Relaxed structures: AgMg(110) on Zr-ended Zr2SnC(0001) (211 MAX structure)

The metal film is strained to fit the substrate, and the learned potential PET-MAD placed it. DFT then relaxed the substrate's upper half and the film's two nearest planes, with the rest of the film rigid.

The strained film alone (24 Ag and 24 Mg atoms), relaxed in r2SCAN+rVV10:
48
Lattice="-5.0483 2.9146 0 -8.4138 -14.5731 0 0 0 32.9483" pbc="T T F"
Mg -10.165 -11.911 20.556
Mg -10.493 -8.524 20.557
Mg -5.665 -8.042 20.56
Mg -6.03 -4.628 20.557
Mg -6.218 -1.236 20.553
Mg -1.518 -0.761 20.559
Ag -12.713 -10.509 20.684
Ag -7.953 -9.929 20.693
Ag -8.21 -6.656 20.681
Ag -3.48 -5.99 20.669
Ag -3.726 -2.776 20.681
Ag -4.014 0.756 20.679
Ag -10.046 -13.621 22.819
Mg -7.806 -11.676 22.823
Ag -10.333 -10.224 22.827
Ag -10.609 -6.823 22.823
Ag -5.846 -6.335 22.819
Mg -8.368 -4.875 22.815
Ag -6.118 -2.935 22.825
Mg -3.871 -1.002 22.818
Ag -6.396 0.457 22.825
Mg -12.572 -12.168 22.857
Mg -8.084 -8.282 22.868
Mg -3.599 -4.396 22.872
Mg -10.188 -11.925 25.043
Ag -12.712 -10.467 25.043
Ag -7.944 -9.981 25.043
Mg -10.468 -8.524 25.043
Mg -5.7 -8.038 25.043
Ag -8.224 -6.581 25.043
Mg -5.981 -4.638 25.043
Ag -8.505 -3.181 25.043
Ag -3.737 -2.695 25.043
Mg -6.261 -1.238 25.043
Mg -1.493 -0.752 25.043
Ag -4.017 0.705 25.043
Ag -10.047 -13.625 27.367
Mg -12.572 -12.167 27.367
Mg -7.804 -11.682 27.367
Ag -10.328 -10.224 27.367
Mg -8.084 -8.281 27.367
Ag -10.608 -6.824 27.367
Ag -5.84 -6.338 27.367
Mg -8.365 -4.881 27.367
Mg -3.597 -4.395 27.367
Ag -6.121 -2.938 27.367
Mg -3.877 -0.995 27.367
Ag -6.401 0.463 27.367

The substrate's slab alone (20 C, 20 Sn and 40 Zr atoms), relaxed in r2SCAN+rVV10:
80
Lattice="-5.0483 2.9146 0 -8.4138 -14.5731 0 0 0 32.9483" pbc="T T F"
Sn -8.414 -12.629 5.5
Sn -10.097 -9.714 5.5
Sn -6.731 -9.714 5.5
Sn -8.414 -6.799 5.5
Sn -5.049 -6.799 5.5
Sn -6.731 -3.885 5.5
Sn -3.366 -3.885 5.5
Sn -5.049 -0.97 5.5
Sn -1.683 -0.97 5.5
Sn -3.366 1.945 5.5
Zr -11.779 -10.687 8.073
Zr -8.414 -10.687 8.073
Zr -10.096 -7.773 8.073
Zr -6.731 -7.773 8.073
Zr -8.414 -4.858 8.073
Zr -5.048 -4.858 8.073
Zr -6.731 -1.944 8.073
Zr -3.365 -1.944 8.073
Zr -5.048 0.971 8.073
Zr -1.683 0.971 8.073
C -10.097 -11.658 9.316
C -6.731 -11.658 9.316
C -8.414 -8.744 9.316
C -5.048 -8.744 9.316
C -6.731 -5.829 9.316
C -3.366 -5.829 9.316
C -5.048 -2.915 9.316
C -1.683 -2.914 9.316
C -3.366 0 9.316
C 0 0 9.316
Zr -8.414 -12.63 10.563
Zr -10.097 -9.715 10.563
Zr -6.731 -9.715 10.563
Zr -8.414 -6.801 10.563
Zr -5.048 -6.801 10.563
Zr -6.731 -3.886 10.563
Zr -3.365 -3.886 10.563
Zr -5.048 -0.972 10.563
Zr -1.683 -0.972 10.563
Zr -3.365 1.943 10.563
Sn -11.779 -10.687 12.969
Sn -8.414 -10.687 12.969
Sn -10.097 -7.772 12.969
Sn -6.731 -7.772 12.969
Sn -8.414 -4.858 12.969
Sn -5.048 -4.858 12.969
Sn -6.731 -1.943 12.969
Sn -3.365 -1.943 12.969
Sn -5.048 0.972 12.969
Sn -1.683 0.972 12.969
Zr -8.415 -12.634 15.391
Zr -10.098 -9.72 15.391
Zr -6.732 -9.72 15.391
Zr -8.415 -6.805 15.391
Zr -5.05 -6.805 15.391
Zr -6.733 -3.89 15.391
Zr -3.367 -3.89 15.391
Zr -5.05 -0.976 15.391
Zr -1.684 -0.976 15.391
Zr -3.367 1.939 15.391
C -10.098 -11.663 16.645
C -11.781 -8.748 16.645
C -8.415 -8.748 16.645
C -10.098 -5.834 16.645
C -6.733 -5.834 16.645
C -8.415 -2.919 16.645
C -5.05 -2.919 16.645
C -6.733 -0.004 16.645
C -3.367 -0.004 16.645
C -5.05 2.91 16.645
Zr -11.781 -10.691 17.868
Zr -8.415 -10.691 17.868
Zr -10.098 -7.777 17.868
Zr -6.733 -7.777 17.868
Zr -8.415 -4.862 17.868
Zr -5.05 -4.862 17.868
Zr -6.733 -1.947 17.868
Zr -3.367 -1.947 17.868
Zr -5.05 0.967 17.868
Zr -1.684 0.967 17.868

The strained film alone (24 Ag and 24 Mg atoms), relaxed in r2SCAN+rVV10:
48
Lattice="-5.0483 2.9146 0 -8.4138 -14.5731 0 0 0 32.9483" pbc="T T F"
Mg -10.172 -11.993 20.201
Mg -10.453 -8.593 20.201
Mg -5.685 -8.107 20.201
Mg -5.965 -4.707 20.201
Mg -6.246 -1.307 20.201
Mg -1.478 -0.821 20.201
Ag -12.696 -10.536 20.313
Ag -7.929 -10.05 20.313
Ag -8.209 -6.65 20.313
Ag -8.489 -3.25 20.313
Ag -3.722 -2.764 20.313
Ag -4.002 0.637 20.313
Mg -7.789 -11.75 22.472
Ag -10.313 -10.293 22.465
Mg -8.069 -8.35 22.472
Ag -10.593 -6.893 22.465
Ag -5.825 -6.407 22.465
Mg -8.349 -4.949 22.472
Mg -3.582 -4.464 22.472
Ag -6.106 -3.007 22.465
Mg -3.862 -1.063 22.472
Ag -6.386 0.394 22.465
Ag -1.618 0.88 22.465
Mg -4.143 2.337 22.472
Mg -10.172 -11.992 24.671
Ag -12.696 -10.535 24.672
Ag -7.928 -10.049 24.672
Mg -10.452 -8.592 24.671
Mg -5.684 -8.106 24.671
Ag -8.208 -6.649 24.672
Mg -5.965 -4.706 24.671
Ag -8.489 -3.248 24.672
Ag -3.721 -2.763 24.672
Mg -6.245 -1.305 24.671
Mg -1.477 -0.82 24.671
Ag -4.001 0.638 24.672
Mg -7.788 -11.749 26.996
Ag -10.312 -10.292 26.996
Mg -8.068 -8.349 26.996
Ag -10.592 -6.892 26.996
Ag -5.824 -6.406 26.996
Mg -8.349 -4.949 26.996
Mg -3.581 -4.463 26.996
Ag -6.105 -3.006 26.996
Mg -3.861 -1.062 26.996
Ag -6.385 0.395 26.996
Ag -1.618 0.881 26.996
Mg -4.142 2.338 26.996
